Relaxed surfaces of RuTeS (P213)

Miller indices refer to the conventional cell with roughly a = 6.0 Å. A slab's termination, or an adsorbate's site, needn't be the most stable one. Unless it was free, the lattice is the bulk crystal's, which may come from another functional.

A (100) slab (8 Ru, 8 S and 8 Te atoms), relaxed in r2SCAN+rVV10:
24
Lattice="6.0352 0 0 0 6.0352 0 0 0 24.954" pbc="T T F"
Te 2.211 2.253 7.159
S 0.693 5.265 7.363
Ru 5.948 3.171 7.99
Ru 2.827 5.994 8.17
Te 5.248 0.764 8.648
S 3.694 3.756 8.627
S 2.298 0.711 10.232
Te 0.741 3.746 10.254
Ru 3.094 2.909 10.875
Ru 0.071 0.076 11.041
S 5.319 2.291 11.685
Te 3.754 5.277 11.714
Te 2.281 2.259 13.24
S 0.717 5.309 13.269
Ru 5.964 3.093 13.913
Ru 2.941 5.927 14.079
Te 5.294 0.728 14.7
S 3.737 3.728 14.722
S 2.341 0.739 16.327
Te 0.787 3.782 16.306
Ru 3.208 2.976 16.784
Ru 0.087 0.154 16.964
S 5.342 2.247 17.591
Te 3.824 5.27 17.794

A (110) slab (12 Ru, 12 S and 12 Te atoms), relaxed in r2SCAN+rVV10:
36
Lattice="6.0352 0 0 0 8.535 0 0 0 27.3514" pbc="T T F"
S 3.226 0.005 7.462
Te 0.645 7.451 8.205
S 5.235 5.383 8.433
Ru 3.22 6.521 8.351
Ru 2.899 1.89 8.533
Te 5.453 2.138 9.127
Te 2.268 4.283 9.385
S 2.372 1.028 10.529
Ru 5.95 4.405 10.468
Ru 0.158 0 10.555
Te 3.827 7.505 10.551
S 3.756 4.26 11.476
S 0.744 6.406 11.592
Ru 3.136 2.14 12.492
S 5.372 1.137 12.571
Te 0.769 3.184 12.589
Ru 2.971 6.272 12.619
Te 5.336 6.4 13.649
Te 2.319 0.001 13.703
Ru 5.989 0.129 14.732
Te 3.786 3.217 14.762
S 2.354 5.265 14.78
Ru 0.118 4.262 14.859
S 3.761 8.53 15.759
S 0.739 2.141 15.876
S 5.389 5.373 16.823
Ru 3.176 6.401 16.796
Te 0.809 7.432 16.801
Ru 2.932 1.996 16.883
Te 5.285 2.118 17.966
Te 2.435 4.264 18.224
Ru 5.916 4.512 18.819
S 2.218 1.019 18.918
Ru 0.202 8.416 19.001
Te 3.663 7.485 19.146
S 0.209 6.396 19.889

A (201) slab (16 Ru, 16 S and 16 Te atoms), relaxed in r2SCAN+rVV10 with the first 18 atoms held:
48
Lattice="6.0352 0 0 0 13.4951 0 0 0 25.9458" pbc="T T F"
Te 0.741 6.392 11.326
Te 5.295 9.778 11.301
Ru 3.1 5.361 11.546
Ru 5.953 12.256 11.62
S 5.326 4.447 11.974
S 0.709 1.032 12.055
S 3.726 12.463 12.608
S 2.309 9.048 12.69
Ru 2.935 1.239 13.043
Ru 0.083 8.134 13.117
Te 3.758 7.103 13.338
Te 2.277 3.717 13.362
Te 5.295 1.681 14
Te 0.741 11.79 14.025
Ru 3.1 10.759 14.245
Ru 5.953 4.159 14.319
S 5.326 9.845 14.673
S 0.709 6.431 14.754
S 3.184 1.749 7.462
Ru 2.819 3.88 7.897
Te 2.219 6.438 7.871
Te 5.388 4.356 8.345
Te 0.625 0.945 8.509
Ru 3.189 0.095 8.937
Ru 5.929 6.868 9.055
S 0.732 8.994 9.446
S 5.221 12.539 9.358
S 3.712 7.082 9.894
S 2.323 3.683 10.044
Ru 0.126 2.727 10.383
Ru 2.872 9.287 10.472
Te 2.255 11.796 10.647
Te 3.794 1.742 10.694
S 3.692 4.364 15.347
S 2.283 0.992 15.394
Ru 0.09 0.014 15.828
Ru 2.911 6.597 15.756
Te 3.634 12.468 16.168
Te 2.385 9.177 16.283
Te 0.711 3.663 16.734
Te 5.248 7.085 16.723
Ru 3.143 2.74 16.846
Ru 5.921 9.621 16.831
S 5.241 1.733 17.277
S 0.095 11.758 17.276
S 2.246 6.266 18.036
Ru 0.132 5.445 18.367
Te 3.779 4.407 18.808

A (302) slab (28 Ru, 28 S and 28 Te atoms), relaxed in r2SCAN+rVV10 with the first 36 atoms held:
84
Lattice="6.0352 0 0 0 21.7602 0 0 0 27.8702" pbc="T T F"
Te 0.741 5.212 11.88
Te 2.277 10.675 11.895
S 2.309 16.048 11.889
S 0.709 21.564 11.939
Ru 3.1 4.162 11.971
Ru 0.083 15.088 12.2
S 3.726 19.446 12.232
S 5.326 3.202 12.282
Te 5.295 8.575 12.276
Te 3.758 14.038 12.291
Ru 5.953 10.995 12.9
Ru 2.935 21.646 12.945
Te 2.277 2.305 13.569
S 2.309 7.678 13.563
S 0.709 13.194 13.613
Ru 3.1 17.553 13.645
Te 0.741 18.603 13.554
Te 5.295 0.205 13.949
Ru 0.083 6.718 13.874
S 3.726 11.077 13.905
Te 3.758 5.668 13.965
S 5.326 16.593 13.956
Ru 5.953 2.625 14.573
Ru 2.935 13.276 14.619
Te 0.741 10.233 15.228
Te 2.277 15.696 15.243
S 2.309 21.069 15.237
S 0.709 4.825 15.287
Ru 3.1 9.183 15.319
Ru 0.083 20.109 15.548
S 3.726 2.707 15.579
S 5.326 8.223 15.63
Te 5.295 13.596 15.623
Te 3.758 19.059 15.639
Ru 5.953 16.016 16.247
Ru 2.935 4.907 16.293
S 3.165 1.103 7.461
Ru 2.823 3.163 8.17
Te 0.618 0.173 8.4
Te 2.219 5.698 8.459
Te 5.375 3.574 8.689
Ru 3.187 21.04 8.724
S 5.206 19.943 9.03
S 3.187 14.455 9.093
Ru 5.929 5.975 9.685
Ru 2.857 16.52 9.779
Te 0.6 13.545 10.091
Te 2.236 19.045 10.176
S 2.327 2.688 10.275
S 0.737 8.032 10.344
Ru 3.171 12.632 10.36
Te 5.412 16.891 10.358
Ru 0.127 1.699 10.486
S 3.71 6.084 10.549
Te 3.796 0.68 10.679
S 5.22 11.55 10.681
Ru 5.919 19.385 11.226
Ru 2.874 8.199 11.394
Te 0.783 1.819 16.834
S 2.29 12.747 16.914
Ru 3.146 0.817 17.017
S 0.717 18.215 16.951
Te 2.39 7.377 17.152
Ru 0.094 11.721 17.234
Te 5.272 5.241 17.349
S 3.695 16.091 17.289
S 5.358 21.57 17.265
Te 3.635 10.645 17.438
Ru 5.912 7.745 17.738
Ru 2.918 18.25 17.972
S 0.095 9.806 18.45
S 2.205 4.328 18.478
Ru 3.147 14.293 18.577
Te 0.716 15.225 18.579
Ru 0.188 3.227 18.789
Te 2.421 20.751 18.837
S 5.245 13.244 18.878
Te 5.258 18.599 18.983
Te 3.645 2.341 19.105
Ru 5.916 21.102 19.39
S 0.181 1.411 20.05
S 2.255 17.643 20.199
Ru 0.139 16.782 20.424
Te 3.784 15.701 20.732
